Relaxed structures from a DFT study of interstitial C in Al7BN8 (Cm)

They can include metastable forms and reference structures, such as a clean host or a free molecule. Learned potentials proposed many of the starting structures, and made any amorphous part.

A periodic cell (Al105B15CN120, charge +1, atomic moments summing to 0.6 μB), relaxed in r2SCAN:
241
Lattice="9.7746 -9.1373 5.2844 -9.7746 -9.1373 -5.2844 4.8652 -9.1373 -10.5552" pbc="T T T"
N -1.993 -19.943 -13.216
Al -4.858 -16.772 -13.157
Al 0.046 -22.884 -13.136
Al 0.024 -19.829 -13.147
Al 0.06 -13.671 -13.134
N -1.68 -16.596 -12.981
C -2.771 -18.766 -12.764
N 0.784 -21.336 -12.294
N 0.589 -18.287 -12.28
N -4.225 -15.269 -12.277
N 0.854 -15.176 -12.259
Al -2.391 -15.061 -12.198
B -1.979 -17.733 -12.041
N 2.955 -21.332 -10.672
N 2.986 -15.222 -10.673
N -1.929 -12.157 -10.673
N -1.791 -18.082 -10.575
Al -4.904 -15.24 -10.559
Al -0.032 -12.174 -10.554
N 3.128 -24.383 -10.522
Al 0.111 -21.325 -10.536
Al 4.859 -21.335 -10.547
N 3.099 -18.279 -10.534
Al 0.093 -18.233 -10.495
N -1.753 -15.158 -10.486
Al 0.128 -15.196 -10.511
N 3.096 -12.198 -10.54
Al 4.851 -9.154 -10.549
N -4.269 -16.751 -9.661
Al 2.438 -10.706 -9.669
N 5.428 -10.69 -9.674
N 5.513 -25.939 -9.612
Al 2.477 -22.89 -9.641
N 5.484 -22.831 -9.624
N 0.602 -19.777 -9.629
Al 2.491 -19.78 -9.633
N 5.471 -19.834 -9.632
Al 2.52 -16.767 -9.628
N 0.651 -16.728 -9.607
N 5.473 -16.745 -9.631
Al -2.393 -16.611 -9.554
N 5.474 -13.751 -9.636
N -4.286 -13.739 -9.64
Al -2.406 -13.684 -9.606
N 0.595 -13.657 -9.616
Al 2.47 -13.679 -9.638
N 0.571 -10.679 -9.636
Al 4.939 -22.872 -7.85
Al 9.822 -19.803 -7.854
Al 9.823 -16.753 -7.852
Al 4.913 -13.764 -7.861
Al -4.827 -13.702 -7.861
Al 4.798 -10.845 -7.934
Al -4.829 -10.677 -7.856
Al 0.05 -10.658 -7.852
N 3.027 -22.985 -7.794
N 7.915 -22.645 -7.79
N 7.903 -19.909 -7.796
Al 0.068 -19.811 -7.845
Al 4.941 -19.799 -7.849
N 3.025 -19.681 -7.793
N 3.033 -16.886 -7.783
Al 4.944 -16.789 -7.847
Al 0.078 -16.733 -7.835
N -1.844 -16.602 -7.754
N 7.905 -16.649 -7.796
N 7.903 -13.908 -7.805
N -1.862 -13.822 -7.773
Al 0.053 -13.721 -7.84
N 3.004 -13.605 -7.796
N -6.745 -10.791 -7.797
N 2.942 -10.835 -7.816
N -1.867 -10.535 -7.791
N 3.022 -7.514 -7.797
N 5.57 -9.355 -7.118
N 0.652 -21.327 -6.994
Al 2.491 -21.33 -6.976
N 5.69 -21.332 -7.008
B 7.326 -21.289 -6.997
N 10.414 -21.306 -6.983
N 0.814 -18.277 -7.008
B 2.445 -18.28 -6.986
N 5.527 -18.294 -6.981
Al 7.365 -18.28 -6.971
N 10.575 -18.278 -7.005
N 5.691 -15.265 -7.006
B 7.324 -15.27 -7.001
N -4.074 -15.238 -7.02
B -2.44 -15.222 -6.968
N 0.646 -15.227 -6.97
Al 2.483 -15.243 -6.963
N 10.415 -15.245 -6.981
N 5.482 -12.259 -6.993
Al 7.309 -12.345 -6.97
B -7.325 -12.213 -7.025
N -4.239 -12.191 -6.997
Al -2.4 -12.178 -6.966
N 0.784 -12.196 -6.995
B 2.4 -12.209 -6.992
Al 2.469 -9.164 -6.989
N -4.08 -9.143 -7.007
B -2.449 -9.143 -6.995
N 0.635 -9.145 -6.99
N -6.803 -12.229 -5.451
N 2.967 -18.28 -5.39
N 12.728 -18.28 -5.386
N -1.921 -15.227 -5.379
N 7.847 -15.227 -5.392
N 2.956 -12.192 -5.393
N -1.922 -9.148 -5.395
N 2.974 -6.109 -5.405
N 3.127 -21.327 -5.252
Al 4.865 -18.28 -5.267
Al 9.871 -18.27 -5.251
Al -0.019 -15.234 -5.258
Al 9.745 -15.235 -5.269
Al -4.905 -12.201 -5.288
Al 4.855 -12.198 -5.27
N 8.002 -12.164 -5.273
Al -0.024 -9.151 -5.276
N 3.128 -9.154 -5.269
Al 4.993 -9.176 -5.263
Al 0.122 -6.1 -5.263
Al 5.002 -21.321 -5.25
Al 0.123 -18.278 -5.247
N 7.999 -18.265 -5.246
N 3.126 -15.234 -5.24
Al 5.002 -15.238 -5.246
N -1.771 -12.188 -5.239
Al 0.104 -12.194 -5.239
N -6.644 -9.152 -5.221
Al -4.762 -9.147 -5.249
Al -7.346 -10.702 -4.486
N 0.606 -19.83 -4.356
Al 2.486 -19.837 -4.36
Al 7.364 -19.75 -4.352
Al -2.399 -16.79 -4.357
Al 7.362 -16.78 -4.354
Al 2.487 -16.725 -4.352
Al 12.239 -16.731 -4.36
N -4.291 -13.692 -4.358
Al -2.407 -13.679 -4.352
Al 2.479 -13.748 -4.351
N 5.49 -13.684 -4.35
Al 7.37 -13.666 -4.352
N 10.368 -13.734 -4.352
N -4.297 -10.701 -4.354
Al -2.409 -10.7 -4.358
N 5.525 -10.689 -4.371
Al 7.402 -10.658 -4.374
N 0.595 -10.642 -4.351
Al 2.472 -10.64 -4.366
N 0.598 -7.652 -4.361
Al 2.48 -7.662 -4.374
N -4.263 -7.588 -4.367
Al -2.38 -7.586 -4.384
N 0.611 -4.554 -4.371
Al 2.489 -4.549 -4.376
N 5.483 -19.775 -4.347
N 5.483 -16.783 -4.345
N 0.606 -16.732 -4.345
N 10.364 -16.728 -4.346
N 0.599 -13.738 -4.339
Al -7.245 -7.648 -4.313
Al 0.07 -16.774 -2.568
Al 9.824 -16.772 -2.57
Al 4.952 -16.744 -2.567
Al 0.065 -13.706 -2.563
Al 4.95 -13.721 -2.572
Al 9.838 -13.7 -2.571
Al 0.062 -10.684 -2.573
Al 4.965 -10.654 -2.584
Al 0.061 -7.619 -2.582
Al 4.947 -7.638 -2.584
Al -4.658 -7.543 -2.574
Al 0.077 -4.595 -2.596
N -1.848 -16.885 -2.514
N 7.909 -16.88 -2.51
N 3.037 -16.631 -2.502
N 3.034 -13.84 -2.508
N -1.857 -13.588 -2.508
N 7.922 -13.577 -2.517
N -1.862 -10.797 -2.515
N 7.928 -10.771 -2.528
N 3.042 -10.546 -2.531
N 3.035 -7.756 -2.535
N -1.87 -7.498 -2.521
N -1.833 -4.691 -2.527
N 3.033 -4.464 -2.538
N 0.818 -3.067 -1.756
N 0.659 -18.285 -1.703
Al 2.5 -18.272 -1.687
Al -2.384 -15.242 -1.693
N 0.822 -15.24 -1.721
B 2.451 -15.238 -1.703
N 5.54 -15.229 -1.708
Al 7.38 -15.228 -1.7
N 10.587 -15.24 -1.734
B 12.213 -15.241 -1.711
B -2.438 -12.199 -1.715
N 0.654 -12.191 -1.707
Al 2.497 -12.188 -1.702
N 5.707 -12.184 -1.736
B 7.336 -12.184 -1.716
Al -2.397 -9.157 -1.707
N 0.815 -9.149 -1.738
B 2.45 -9.15 -1.724
N 5.546 -9.142 -1.718
Al 7.387 -9.133 -1.688
B -2.407 -6.059 -1.702
N 0.655 -6.108 -1.726
Al 2.496 -6.11 -1.715
Al -2.388 -3.046 -1.712
N 2.984 -15.238 -0.093
N 7.863 -12.182 -0.121
N 2.977 -9.149 -0.129
Al 0.144 -15.248 0.037
Al 4.881 -15.225 0.005
N 8.022 -15.228 0.023
N 3.136 -12.183 0.023
Al 5.014 -12.183 0.023
Al 9.764 -12.188 0.007
Al 0.123 -9.152 0.019
Al 4.878 -9.145 -0.001
N 8.02 -9.139 0.035
Al 0.008 -6.109 -0.005
N 3.128 -6.116 0.012
Al 5.006 -6.107 0.022
Al 0.098 -3.094 -0.017
Al 2.499 -13.667 0.918
N 5.501 -13.732 0.929
Al 7.384 -13.738 0.914
Al 2.492 -10.695 0.913
N 5.498 -10.637 0.923
Al 7.38 -10.63 0.92
Al 2.493 -7.602 0.912
N 5.494 -7.65 0.925
Al 2.488 -4.63 0.901
Al 9.846 -10.656 2.706
N 7.928 -10.537 2.764
B 7.339 -9.141 3.566

A periodic cell (Al105B15CN120, charge +3, atomic moments summing to 0.6 μB), relaxed in r2SCAN:
241
Lattice="9.7746 -9.1373 5.2844 -9.7746 -9.1373 -5.2844 4.8652 -9.1373 -10.5552" pbc="T T T"
Al 0.088 -22.851 -13.13
Al 0.063 -19.789 -13.141
N -1.855 -19.665 -13.078
N -1.862 -16.874 -13.084
Al -4.811 -16.734 -13.143
N 0.857 -15.229 -12.357
N 0.823 -21.311 -12.291
B -2.444 -18.275 -12.28
N 0.649 -18.268 -12.273
N -4.228 -15.229 -12.271
Al -2.395 -15.229 -12.264
N 2.978 -21.323 -10.674
N -1.915 -18.271 -10.681
N -1.915 -12.186 -10.681
Al -0.033 -18.292 -10.567
N 3.154 -18.303 -10.554
Al -4.891 -15.229 -10.559
Al 0.143 -15.229 -10.555
Al -0.032 -12.166 -10.567
N 3.154 -12.154 -10.554
N 3.135 -24.366 -10.541
Al 0.124 -21.326 -10.539
N -1.72 -15.229 -10.546
N 3.181 -15.229 -10.152
Al 2.495 -22.884 -9.651
Al 2.446 -16.895 -9.685
N 5.629 -16.772 -9.66
N 5.629 -13.687 -9.66
Al 2.447 -13.563 -9.686
N 5.49 -25.912 -9.636
N 5.49 -22.822 -9.635
N 0.613 -19.769 -9.636
Al 2.486 -19.794 -9.649
N 5.477 -19.831 -9.62
N 0.617 -16.787 -9.639
N -4.262 -16.717 -9.636
Al -2.386 -16.715 -9.649
N -4.262 -13.74 -9.636
Al -2.386 -13.742 -9.649
N 0.618 -13.67 -9.639
N 0.613 -10.689 -9.636
Al 2.486 -10.665 -9.649
N 5.477 -10.627 -9.62
C 3.546 -15.229 -8.748
N 3.252 -16.453 -8.033
N 3.252 -14.004 -8.033
Al 4.963 -22.861 -7.859
Al 0.04 -19.853 -7.877
Al 9.838 -19.806 -7.857
Al 5.147 -16.719 -7.888
Al -4.804 -13.698 -7.86
Al 5.147 -13.739 -7.888
Al -4.807 -10.675 -7.861
Al 0.04 -10.605 -7.876
N 3.047 -22.986 -7.807
N 7.913 -22.721 -7.8
N 7.919 -19.93 -7.793
Al 4.968 -19.79 -7.838
Al 0.086 -16.756 -7.847
Al 9.862 -16.744 -7.845
N -1.813 -16.634 -7.802
N 7.953 -16.634 -7.783
N -1.813 -13.823 -7.802
N 7.953 -13.823 -7.783
Al 0.086 -13.701 -7.847
N -6.724 -10.792 -7.79
Al 4.968 -10.668 -7.839
N -1.854 -10.535 -7.811
N 3.046 -7.472 -7.807
N 3.007 -19.689 -7.736
N 3.007 -10.769 -7.736
Al 2.492 -21.404 -6.962
N 0.657 -21.336 -6.995
N 5.701 -21.324 -7.008
B 7.331 -21.32 -6.995
N 10.424 -21.327 -6.989
N 0.857 -18.337 -6.984
N 5.541 -18.266 -6.999
Al 7.399 -18.283 -6.975
N 10.598 -18.284 -7.007
N -4.033 -15.229 -7.026
B -2.414 -15.229 -6.997
N 0.667 -15.229 -6.981
N 5.807 -15.229 -6.974
B 7.399 -15.229 -6.962
N 10.44 -15.229 -6.986
B -7.3 -12.188 -6.998
N -4.215 -12.186 -7.005
Al -2.384 -12.182 -6.989
N 5.541 -12.191 -6.999
Al 7.399 -12.175 -6.976
N 0.857 -12.121 -6.983
N -4.062 -9.14 -7.024
B -2.436 -9.139 -7.015
N 0.657 -9.122 -6.994
Al 2.492 -9.054 -6.961
N 5.701 -9.134 -7.008
B 2.317 -18.706 -6.766
Al 2.465 -15.228 -6.85
B 2.317 -11.751 -6.765
N 2.956 -18.339 -5.416
N 12.752 -18.272 -5.389
N -1.902 -15.229 -5.397
N 7.892 -15.229 -5.372
N -6.757 -12.159 -5.416
N 2.956 -12.119 -5.416
N -1.898 -9.149 -5.419
N 2.982 -6.091 -5.402
Al 4.888 -18.29 -5.286
Al 9.899 -18.27 -5.255
Al -0.021 -15.229 -5.256
Al 9.783 -15.229 -5.267
Al -4.867 -12.17 -5.288
N -1.751 -12.181 -5.261
Al 4.888 -12.168 -5.286
Al -9.764 -9.131 -5.282
N -6.635 -9.135 -5.256
Al -4.764 -9.143 -5.272
Al -0.003 -9.129 -5.278
Al 0.132 -6.092 -5.271
N 3.135 -21.342 -5.246
Al 5.017 -21.336 -5.249
Al 0.105 -18.285 -5.218
N 8.022 -18.283 -5.249
N 3.152 -15.228 -5.202
Al 5.044 -15.229 -5.249
Al 0.104 -12.172 -5.218
N 8.022 -12.174 -5.25
N 3.135 -9.115 -5.246
Al 5.016 -9.122 -5.249
Al -2.4 -7.6 -4.454
N 0.618 -19.835 -4.352
N 5.489 -19.779 -4.36
Al 7.367 -19.768 -4.369
Al -2.389 -16.788 -4.364
N 5.486 -16.791 -4.364
Al 7.383 -16.79 -4.367
N 0.619 -16.73 -4.36
N 10.392 -16.73 -4.352
Al 12.27 -16.711 -4.366
N -4.264 -13.673 -4.361
Al -2.388 -13.669 -4.364
N 0.619 -13.727 -4.36
N 5.486 -13.666 -4.364
Al 7.382 -13.667 -4.368
N 10.392 -13.727 -4.351
N -4.262 -10.676 -4.361
Al -2.39 -10.691 -4.374
N 5.489 -10.679 -4.36
Al 7.367 -10.689 -4.369
Al -7.267 -10.624 -4.366
N 0.618 -10.623 -4.352
Al -7.276 -7.644 -4.378
N -4.271 -7.59 -4.379
N 0.611 -7.632 -4.358
Al 2.496 -7.627 -4.356
N 0.611 -4.55 -4.359
Al 2.496 -4.555 -4.356
Al 2.493 -19.889 -4.311
Al 2.49 -16.737 -4.337
Al 2.489 -13.72 -4.337
Al 2.493 -10.568 -4.311
Al 0.078 -16.766 -2.571
Al 9.839 -16.753 -2.582
Al 4.961 -16.746 -2.58
Al 0.079 -13.691 -2.571
Al 4.962 -13.711 -2.58
Al 9.838 -13.705 -2.582
Al 0.078 -10.667 -2.574
Al 4.967 -10.644 -2.577
Al -4.832 -7.656 -2.613
Al 0.092 -7.589 -2.584
Al 4.971 -7.621 -2.576
N -1.869 -7.438 -2.569
N -1.869 -4.744 -2.569
Al 0.092 -4.593 -2.585
Al -4.832 -4.527 -2.613
N -1.835 -16.885 -2.525
N 7.923 -16.883 -2.527
N 3.044 -16.639 -2.519
N 3.044 -13.819 -2.518
N -1.834 -13.572 -2.525
N 7.922 -13.575 -2.527
N -1.834 -10.773 -2.533
N 7.921 -10.784 -2.527
N 3.05 -10.528 -2.506
N 3.049 -7.736 -2.519
N 3.049 -4.447 -2.519
B -2.542 -6.091 -2.215
N 0.667 -18.281 -1.715
Al 2.506 -18.28 -1.693
Al -2.364 -15.229 -1.708
N 0.831 -15.229 -1.742
B 2.455 -15.229 -1.718
N 5.546 -15.229 -1.728
Al 7.385 -15.229 -1.73
N 10.6 -15.229 -1.737
B 12.23 -15.229 -1.718
B -2.42 -12.181 -1.72
N 0.667 -12.177 -1.715
Al 2.506 -12.177 -1.693
N 5.713 -12.179 -1.739
B 7.338 -12.181 -1.731
Al -2.384 -9.143 -1.726
N 0.828 -9.13 -1.744
B 2.474 -9.132 -1.714
N 5.559 -9.134 -1.72
Al 7.391 -9.138 -1.705
N 0.664 -6.091 -1.702
Al 2.523 -6.091 -1.701
N 0.828 -3.053 -1.745
Al -2.384 -3.039 -1.727
N 2.984 -15.229 -0.127
N 7.877 -12.171 -0.135
N 3.017 -9.162 -0.132
Al 0.142 -15.229 0.019
Al 4.877 -15.229 -0.016
N 8.027 -15.229 -0.004
Al 0.011 -12.19 0.002
N 3.14 -12.185 0.028
Al 5.011 -12.178 0.013
Al 9.772 -12.191 0.006
Al 4.908 -9.15 -0.004
Al 0.186 -9.143 0.02
N 8.024 -9.138 0.023
N 3.19 -6.092 0.011
Al 5.061 -6.092 0.017
Al 0.186 -3.041 0.02
Al 0.19 -6.092 0.064
Al 7.375 -13.72 0.83
Al 2.499 -13.677 0.906
N 5.504 -13.731 0.905
Al 2.507 -10.697 0.918
N 5.513 -10.644 0.924
Al 7.385 -10.63 0.91
Al 2.615 -7.603 0.902
N 5.511 -7.648 0.923
Al 2.615 -4.581 0.902
Al 9.853 -10.654 2.711
N 7.941 -10.547 2.752
B 7.354 -9.14 3.564

A periodic cell (Al42B6CN48, charge +2), relaxed in r2SCAN:
97
Lattice="9.7657 0 0.0055 4.8829 -9.1373 0.0027 -0.0177 0 -10.5579" pbc="T T T"
Al 4.854 -3.061 -10.551
Al 4.967 -6.126 -10.499
Al 9.745 -6.119 -10.541
N 12.869 -6.118 -10.532
Al 9.845 -3.057 -10.501
N 3.104 -0.021 -10.505
Al 4.984 -0.018 -10.528
Al 9.726 -0.019 -10.538
Al 2.459 -4.62 -9.659
N 5.461 -4.561 -9.65
N 5.468 -7.67 -9.619
Al 7.34 -7.713 -9.565
N 10.356 -7.612 -9.632
Al 12.232 -7.617 -9.636
Al 7.335 -4.569 -9.634
N 10.347 -4.606 -9.649
N 5.479 -1.571 -9.647
Al 7.353 -1.559 -9.629
Al 2.457 -1.469 -9.572
N 10.345 -1.514 -9.617
Al 4.935 -4.593 -7.864
Al 9.829 -4.577 -7.858
Al 4.941 -1.524 -7.86
N 7.912 -7.788 -7.762
Al 9.828 -7.65 -7.849
Al 4.928 -7.63 -7.849
N 12.782 -7.519 -7.822
N 3.021 -4.703 -7.831
N 7.91 -4.468 -7.815
N 7.901 -1.662 -7.822
Al 9.816 -1.546 -7.84
N 3.027 -1.403 -7.775
B 12.213 -6.152 -7.034
N 5.546 -6.109 -7.015
Al 7.383 -6.136 -7.012
N 10.571 -6.113 -7.023
Al 2.486 -3.057 -7.005
N 5.696 -3.056 -7.029
N 10.415 -3.061 -7.003
B 7.329 -3.014 -7.045
N 0.81 -0.018 -7.006
B 2.441 -0.022 -6.975
N 5.531 -0.021 -6.991
Al 7.366 -0.015 -6.991
N 12.761 -6.176 -5.505
N 7.866 -2.994 -5.49
N 2.963 -0.019 -5.369
Al 4.878 -6.139 -5.312
N 8.01 -6.097 -5.252
Al 9.899 -6.092 -5.254
Al 9.776 -3.054 -5.285
N 3.135 -3.048 -5.276
Al 4.985 -3.031 -5.281
Al 0.117 -0.018 -5.262
Al 4.861 -0.005 -5.28
N 8.011 -0.015 -5.271
Al 7.294 -4.533 -4.69
Al 2.578 -4.639 -4.568
Al 12.245 -7.67 -4.388
Al 7.355 -7.604 -4.365
N 10.36 -7.641 -4.352
N 5.485 -4.606 -4.388
N 10.461 -4.54 -4.405
Al 2.471 -1.581 -4.364
N 5.47 -1.508 -4.352
Al 7.351 -1.481 -4.396
N 5.481 -7.604 -4.349
N 10.362 -1.565 -4.338
N 8.096 -4.169 -2.865
N 2.983 -4.818 -2.742
Al 4.917 -7.684 -2.591
Al 9.842 -7.617 -2.577
Al 4.869 -4.637 -2.616
Al 10.764 -4.512 -2.6
Al 4.931 -1.539 -2.584
Al 9.798 -1.493 -2.587
N 12.78 -7.849 -2.529
N 7.908 -7.579 -2.491
N 3.021 -1.646 -2.46
N 7.894 -1.346 -2.539
C 7.863 -5.171 -2.257
Al 12.296 -6.285 -1.687
N 5.669 -6.171 -1.707
N 10.416 -6.083 -1.71
N 5.491 -3.102 -1.747
N 10.667 -2.924 -1.658
N 0.643 -0.019 -1.702
Al 2.471 -0.012 -1.653
N 5.684 -0.022 -1.732
B 7.329 -0.008 -1.746
Al 7.283 -2.802 -1.643
B 7.254 -6.402 -1.538
B 2.376 -2.624 -1.463
N 2.972 -2.995 -0.106
N 7.85 -0.028 -0.127
N 7.84 -6.188 -0.039
N 7.99 -3.076 -0.004

A periodic cell (Al105B15CN120, charge +2), relaxed in r2SCAN:
241
Lattice="9.7746 -9.1373 5.2844 -9.7746 -9.1373 -5.2844 4.8652 -9.1373 -10.5552" pbc="T T T"
Al 0.036 -22.863 -13.136
Al 0.034 -19.798 -13.136
N -1.889 -19.687 -13.073
N -1.863 -16.893 -13.085
Al 0.055 -16.774 -13.145
Al -4.815 -16.731 -13.14
Al 0.064 -13.705 -13.145
N 0.793 -21.331 -12.3
B -2.449 -18.279 -12.275
N 0.631 -18.287 -12.278
Al -2.381 -15.255 -12.289
N -4.223 -15.225 -12.26
N 0.803 -15.245 -12.301
N 2.993 -15.317 -10.781
N -1.882 -12.106 -10.766
N 2.956 -21.337 -10.687
N -1.918 -18.269 -10.675
Al 4.856 -21.335 -10.555
Al -0.017 -18.278 -10.559
Al -4.91 -15.23 -10.556
Al 0.025 -12.173 -10.566
N 3.119 -24.366 -10.539
Al 0.096 -21.326 -10.543
N 3.111 -18.306 -10.546
N -1.746 -15.217 -10.523
Al 0.146 -15.22 -10.529
N 3.147 -12.173 -10.547
Al 4.858 -9.139 -10.547
Al -2.455 -13.646 -9.968
Al 2.59 -13.769 -9.843
Al 2.491 -16.817 -9.657
N 5.459 -13.752 -9.656
N 0.695 -13.662 -9.675
N 5.484 -25.918 -9.633
Al 2.472 -22.881 -9.647
N 5.484 -22.827 -9.634
N 0.587 -19.779 -9.641
Al 2.471 -19.791 -9.649
N 5.475 -19.838 -9.639
N 0.6 -16.774 -9.628
N -4.277 -16.715 -9.624
Al -2.404 -16.73 -9.642
N 5.475 -16.749 -9.637
N -4.259 -13.715 -9.637
N 0.612 -10.681 -9.627
Al 2.491 -10.699 -9.634
N 5.465 -10.639 -9.618
N -1.688 -13.285 -8.113
N 2.965 -13.959 -8.016
Al 4.952 -22.858 -7.858
Al 0.061 -19.824 -7.86
Al 4.937 -19.802 -7.864
Al 9.83 -19.816 -7.861
Al 0.079 -16.756 -7.85
Al 4.955 -16.801 -7.862
Al 4.864 -13.763 -7.892
Al -4.816 -13.708 -7.854
Al 1.029 -13.625 -7.869
Al -4.851 -10.657 -7.876
Al 0.061 -10.566 -7.876
N 3.033 -22.97 -7.8
N 7.919 -22.729 -7.802
N 7.91 -19.92 -7.827
N 3.022 -19.714 -7.801
N 3.034 -17.012 -7.805
Al 9.811 -16.752 -7.839
N -1.858 -16.738 -7.763
N 7.898 -16.631 -7.799
N 7.893 -13.843 -7.807
N -6.744 -10.792 -7.803
Al 4.967 -10.668 -7.835
N -1.84 -10.406 -7.834
N 3.043 -7.448 -7.806
N 3.028 -10.715 -7.719
C -1.896 -14.296 -7.533
N 0.646 -21.327 -6.99
Al 2.482 -21.339 -6.98
N 5.704 -21.323 -7.012
B 7.342 -21.275 -7.042
N 10.426 -21.325 -7.001
N 0.81 -18.292 -7.011
B 2.453 -18.333 -7.012
N 5.538 -18.302 -6.989
Al 7.375 -18.279 -6.991
N 10.578 -18.286 -7.005
Al 2.537 -15.441 -6.97
N -4.081 -15.293 -6.978
N 0.652 -15.209 -6.993
N 5.677 -15.25 -7.024
B 7.311 -15.238 -7.002
N 10.407 -15.236 -6.992
B -7.323 -12.184 -7
N -4.223 -12.179 -7.005
N 5.47 -12.233 -7.021
Al 7.333 -12.212 -6.991
N -4.074 -9.132 -7.026
B -2.439 -9.064 -7.02
N 0.654 -9.086 -6.987
N 5.695 -9.134 -7.001
Al 2.489 -9.018 -6.954
N 0.906 -12.017 -6.939
Al -2.451 -11.849 -6.91
B -2.492 -15.548 -6.824
B 2.378 -11.689 -6.733
N 2.973 -18.291 -5.393
N 12.734 -18.284 -5.37
N 7.839 -15.223 -5.403
N -6.805 -12.189 -5.401
N 2.969 -12.084 -5.382
N -1.917 -9.141 -5.413
N 2.977 -6.076 -5.393
N 3.12 -21.324 -5.251
Al 4.974 -21.301 -5.266
Al 0.121 -18.291 -5.252
Al 4.869 -18.278 -5.28
N 8.021 -18.251 -5.268
Al 9.898 -18.264 -5.254
N -1.917 -15.32 -5.32
Al 0.003 -15.246 -5.265
N 3.126 -15.235 -5.254
Al 5.011 -15.232 -5.262
Al 9.744 -15.224 -5.276
Al -4.914 -12.192 -5.273
N -1.762 -12.191 -5.275
Al 4.885 -12.169 -5.282
N 7.986 -12.186 -5.27
N -6.642 -9.149 -5.26
Al -4.767 -9.141 -5.265
Al -0.019 -9.114 -5.273
Al 0.116 -6.083 -5.262
Al 0.108 -12.165 -5.219
N 3.127 -9.102 -5.235
Al 5.008 -9.126 -5.245
N 0.603 -19.833 -4.354
Al 2.475 -19.836 -4.364
N 5.499 -19.776 -4.356
Al 7.371 -19.725 -4.398
N 5.485 -16.78 -4.36
Al 7.367 -16.77 -4.371
N 0.612 -16.739 -4.354
N 10.372 -16.718 -4.351
Al 12.254 -16.711 -4.362
N -4.285 -13.692 -4.369
Al -2.415 -13.694 -4.357
N 0.6 -13.726 -4.373
Al 2.483 -13.732 -4.378
N 5.464 -13.673 -4.366
Al 7.356 -13.672 -4.368
N 10.363 -13.731 -4.355
N -4.278 -10.696 -4.366
N 5.491 -10.678 -4.358
Al 7.374 -10.697 -4.366
Al -7.288 -10.629 -4.364
Al -7.275 -7.652 -4.38
N -4.284 -7.596 -4.37
Al -2.405 -7.585 -4.384
N 0.609 -7.628 -4.361
Al 2.481 -7.614 -4.35
N 0.608 -4.544 -4.356
Al 2.479 -4.535 -4.36
Al -2.412 -16.863 -4.299
Al 2.493 -16.736 -4.35
Al -2.401 -10.681 -4.334
N 0.595 -10.614 -4.342
Al 2.476 -10.551 -4.293
Al 0.07 -16.777 -2.571
Al 4.945 -16.734 -2.581
Al 9.827 -16.723 -2.578
Al 0.067 -13.702 -2.578
Al 4.94 -13.72 -2.582
Al 9.827 -13.688 -2.578
Al 0.059 -10.673 -2.561
Al 4.951 -10.67 -2.575
Al 4.929 -7.672 -2.575
Al 0.064 -7.612 -2.589
N -1.853 -7.518 -2.558
Al 0.068 -4.588 -2.584
N -1.847 -16.902 -2.49
N 7.909 -16.842 -2.52
N 3.03 -16.633 -2.518
N 3.025 -13.829 -2.54
N -1.851 -13.593 -2.536
N 7.909 -13.584 -2.527
N -1.853 -10.8 -2.521
N 7.918 -10.825 -2.524
N 3.034 -10.532 -2.495
N 3.032 -7.747 -2.514
N -1.845 -4.704 -2.531
N 3.06 -4.456 -2.519
B -2.419 -6.139 -1.758
N 0.656 -18.286 -1.706
Al 2.493 -18.279 -1.698
Al -2.392 -15.238 -1.703
N 0.816 -15.236 -1.743
B 2.443 -15.237 -1.721
N 5.529 -15.227 -1.719
Al 7.367 -15.21 -1.7
N 10.593 -15.21 -1.731
B 12.224 -15.199 -1.722
B -2.442 -12.196 -1.717
N 0.652 -12.191 -1.719
Al 2.491 -12.193 -1.701
N 5.699 -12.196 -1.738
B 7.333 -12.207 -1.726
N 5.537 -9.164 -1.706
Al 7.371 -9.239 -1.673
Al -2.394 -9.149 -1.713
N 0.816 -9.141 -1.734
B 2.445 -9.139 -1.699
N 0.669 -6.102 -1.738
Al 2.501 -6.1 -1.703
N 0.833 -3.055 -1.743
Al -2.375 -3.044 -1.723
N 2.975 -15.234 -0.13
N 7.859 -12.2 -0.123
N 2.974 -9.143 -0.121
Al 0.13 -15.234 0.02
Al 4.873 -15.234 -0.002
N 8.017 -15.233 0.019
N 3.135 -12.193 0.017
Al 5.012 -12.198 0.02
Al 9.757 -12.19 0.007
Al 0.12 -9.157 0.019
Al 4.871 -9.16 0.01
N 8.017 -9.17 0.043
Al 0.022 -6.13 -0.027
N 3.119 -6.103 0.028
Al 0.156 -3.048 0.013
Al 4.98 -6.119 0.065
Al 2.499 -13.682 0.907
N 5.499 -13.743 0.918
Al 7.377 -13.747 0.912
Al 2.489 -10.702 0.896
N 5.501 -10.652 0.92
Al 7.38 -10.662 0.926
N 5.487 -7.667 0.94
Al 2.489 -7.599 0.916
Al 2.473 -4.613 0.913
Al 9.847 -10.656 2.708
N 7.933 -10.54 2.766
B 7.344 -9.149 3.578
